Relaxed point defects in Zn2PCl (P41212)

Each is one defect in a periodic cell, named by the atoms that it adds and removes. Nearby atoms may have rearranged, and its site needn't be the most stable one. Unless it was free, the lattice is the bulk crystal's, which may come from another functional.

Li in place of one Zn atom (Cl12LiP12Zn23, charge -1), loosely relaxed in r2SCAN:
48
Lattice="-6.9954 6.9954 0 -6.9954 0 -7.7208 -6.9954 -6.9954 7.7208" pbc="T T T"
Zn -12.198 2.395 -6.095
Cl -8.747 2.352 -5.728
P -11.784 4.608 -5.75
Zn -13.05 5.387 -4.037
P -8.275 -1.139 -3.869
Cl -12.4 1.247 -3.876
Cl -5.624 1.345 -3.932
Zn -8.434 1.13 -3.666
Zn -8.908 -2.439 -2.13
Zn -8.785 4.528 -2.144
Li -4.827 2.536 -1.995
Cl -11.997 -2.18 -1.912
P -16.143 2.309 -1.9
P -9.199 2.318 -1.888
Cl -12.152 4.678 -1.895
Zn -11.462 2.044 -1.766
Zn -18.369 1.902 -1.714
Zn -14.848 -5.289 -0.312
P -5.702 1.16 -0.162
Zn -14.912 1.499 -0.171
Zn -7.931 1.477 -0.19
P -12.674 -5.831 -0.024
Cl -8.616 -1.395 0.001
Cl -15.547 -1.269 0.008
P -12.659 1.174 -0.035
Cl -8.333 5.505 0.043
Zn -12.311 -1.047 0.214
Zn -19.539 -1.09 0.269
Zn -5.433 -1.013 0.264
Zn -11.932 2.402 1.725
Zn -12.231 -4.532 1.767
Cl -9.091 2.074 1.945
Cl -8.839 -4.729 1.98
P -11.763 -2.328 1.993
P -4.736 -2.339 1.957
Zn -16.527 -2.024 2.128
Zn -2.509 -1.937 2.13
Zn -9.481 -2.13 2.163
Zn -13.056 -1.403 3.616
Zn -5.962 -1.467 3.666
P -8.222 -1.209 3.826
P -15.308 -1.106 3.826
Cl -12.307 1.237 3.843
Zn -8.613 1 4.057
Zn -8.696 -5.895 4.207
Zn -8.756 -2.522 5.586
Cl -12.165 -2.067 5.786
P -9.378 -4.643 5.931

Li in place of one Zn atom (Cl12LiP12Zn23, charge +1), loosely relaxed in r2SCAN:
48
Lattice="-6.9954 6.9954 0 -6.9954 0 -7.7208 -6.9954 -6.9954 7.7208" pbc="T T T"
Zn -11.497 2.479 -6.254
P -11.615 4.728 -5.873
Cl -8.961 1.949 -5.688
Cl -12.353 1.398 -4.157
Zn -12.9 5.161 -4.094
Cl -5.743 1.567 -4.042
P -8.076 -1.339 -3.758
Zn -8.19 0.933 -3.658
Zn -8.997 -2.646 -2.186
Li -6.184 2.853 -2.068
Zn -9.043 4.484 -2.056
Cl -11.693 -1.944 -2.006
Zn -11.397 1.921 -2.029
Cl -11.642 4.807 -2.011
P -9.058 2.177 -1.928
Zn -18.501 1.86 -1.831
P -16.25 2.141 -1.813
P -4.731 1.463 -0.569
P -12.691 1.331 -0.215
P -12.847 -5.675 -0.106
Cl -15.455 -1.329 0.025
Zn -8.795 0.997 -0.042
Zn -15.011 1.373 -0.048
Cl -8.422 -1.275 0.132
Zn -12.26 -0.865 0.127
Zn -4.686 -0.732 0.061
Cl -8.495 5.57 0.061
Zn -19.36 -0.855 0.269
Zn -11.938 2.615 1.495
Zn -12.245 -4.335 1.623
P -11.793 -2.131 1.929
P -4.7 -2.142 1.871
Cl -9.152 -5.059 2.05
Cl -9.145 1.776 2.06
Zn -16.445 -1.694 2.167
Zn -9.57 -1.935 2.299
Zn -2.487 -1.85 2.277
Zn -12.998 -1.069 3.57
Zn -5.998 -1.584 3.675
Cl -12.431 1.39 3.703
P -15.251 -1.161 4.001
P -8.25 -1.536 4.087
Zn -9.2 -6.106 4.29
Zn -8.636 0.704 4.273
Cl -11.923 -1.916 5.735
Zn -9.394 -2.653 5.783
P -9.81 -4.927 6.182
Zn -8.1 -5.559 7.536

Li in place of one Zn atom (Cl12LiP12Zn23, atomic moments summing to 0.5 μB), relaxed in r2SCAN:
48
Lattice="-6.9954 6.9954 0 -6.9954 0 -7.7208 -6.9954 -6.9954 7.7208" pbc="T T T"
Zn -11.811 2.405 -6.003
Cl -9.07 2.07 -5.763
P -11.767 4.685 -5.817
Zn -13.036 5.369 -4.075
Cl -5.728 1.403 -3.999
Cl -12.35 1.327 -3.895
P -8.247 -1.215 -3.806
Zn -8.441 1.053 -3.668
Zn -8.932 -2.491 -2.071
Li -5.086 2.7 -2.142
Zn -8.881 4.526 -2.149
Cl -11.934 4.781 -1.953
Cl -11.89 -2.115 -1.938
P -16.195 2.251 -1.899
P -9.102 2.286 -1.877
Zn -11.368 1.958 -1.771
Zn -18.43 1.902 -1.743
Zn -15.075 -5.447 -0.249
Zn -14.937 1.512 -0.158
Zn -7.764 1.5 -0.201
P -12.828 -5.749 -0.085
P -12.676 1.195 -0.078
P -5.482 1.152 -0.057
Cl -8.494 -1.371 0.028
Cl -15.498 -1.335 0.02
Cl -8.43 5.572 0.031
Zn -5.224 -1.089 0.137
Zn -19.536 -0.99 0.236
Zn -12.31 -1.021 0.181
Zn -12.284 -4.444 1.68
Zn -12.002 2.421 1.694
Cl -8.832 2.014 1.934
Cl -8.887 -4.768 2.012
P -11.757 -2.271 1.981
P -4.715 -2.342 1.962
Zn -16.567 -1.799 2.125
Zn -9.471 -2.074 2.151
Zn -2.484 -1.952 2.173
Zn -13.037 -1.253 3.58
Zn -5.994 -1.588 3.688
Cl -12.299 1.24 3.793
P -8.242 -1.311 3.919
P -15.306 -1.085 3.865
Zn -8.554 0.941 4.076
Zn -8.961 -5.936 4.206
Zn -9.014 -2.547 5.677
Cl -12.077 -1.933 5.743
P -9.634 -4.73 5.999
